Relaxed structures: Cd5OS4

In Cd5OS4, every S atom was replaced by Se or Te. Each began in the structure of Cd5OS4, and the atoms and the lattice relaxed within its symmetry.

Cd5OS4 (I-4m2), relaxed in LDA (VASP):
{"group": "I-4m2", "cell": {"a": 4.021, "c": 27.279}, "sites": [["Cd", "2a", 0, 0, 0], ["Cd", "4e", 0, 0, 0.2156], ["Cd", "4e", 0, 0, 0.3918], ["O", "2c", 0, 0.5, 0.25], ["S", "4f", 0, 0.5, 0.0541], ["S", "4f", 0, 0.5, 0.662]]}

Cd5OS4 (I-4m2), relaxed in OFR2 (VASP):
{"group": "I-4m2", "cell": {"a": 4.074, "c": 27.587}, "sites": [["Cd", "2a", 0, 0, 0], ["Cd", "4e", 0, 0, 0.216], ["Cd", "4e", 0, 0, 0.3916], ["O", "2c", 0, 0.5, 0.25], ["S", "4f", 0, 0.5, 0.0542], ["S", "4f", 0, 0.5, 0.6622]]}

Cd5OSe4 (I-4m2), relaxed in r2SCAN+D3(BJ) (our DFT code):
{"group": "I-4m2", "cell": {"a": 4.241, "c": 27.97}, "sites": [["Cd", "2a", 0, 0, 0], ["Cd", "4e", 0, 0, 0.2228], ["Cd", "4e", 0, 0, 0.3884], ["O", "2c", 0, 0.5, 0.25], ["Se", "4f", 0, 0.5, 0.0558], ["Se", "4f", 0, 0.5, 0.667]]}

Cd5OTe4 (I-4m2), relaxed in LDA (VASP):
{"group": "I-4m2", "cell": {"a": 4.41, "c": 29.177}, "sites": [["Cd", "2a", 0, 0, 0], ["Cd", "4e", 0, 0, 0.2293], ["Cd", "4e", 0, 0, 0.3858], ["O", "2c", 0, 0.5, 0.25], ["Te", "4f", 0, 0.5, 0.0571], ["Te", "4f", 0, 0.5, 0.6712]]}

Cd5OTe4 (I-4m2), relaxed in OFR2 (VASP):
{"group": "I-4m2", "cell": {"a": 4.454, "c": 29.678}, "sites": [["Cd", "2a", 0, 0, 0], ["Cd", "4e", 0, 0, 0.2288], ["Cd", "4e", 0, 0, 0.386], ["O", "2c", 0, 0.5, 0.25], ["Te", "4f", 0, 0.5, 0.057], ["Te", "4f", 0, 0.5, 0.6708]]}

Cd5OSe4 (I-4m2), held on the lattice of Cd5OS4, relaxed in HSE06 (our DFT code):
{"group": "I-4m2", "cell": {"a": 4.081, "c": 27.936}, "sites": [["Cd", "2a", 0, 0, 0], ["Cd", "4e", 0, 0, 0.2213], ["Cd", "4e", 0, 0, 0.3892], ["O", "2c", 0, 0.5, 0.25], ["Se", "4f", 0, 0.5, 0.0554], ["Se", "4f", 0, 0.5, 0.6659]]}

Cd5OSe4 (I-4m2), held on the lattice of Cd5OS4, relaxed in r2SCAN+D3(BJ) (our DFT code):
{"group": "I-4m2", "cell": {"a": 4.084, "c": 27.348}, "sites": [["Cd", "2a", 0, 0, 0], ["Cd", "4e", 0, 0, 0.223], ["Cd", "4e", 0, 0, 0.3885], ["O", "2c", 0, 0.5, 0.25], ["Se", "4f", 0, 0.5, 0.0557], ["Se", "4f", 0, 0.5, 0.6669]]}
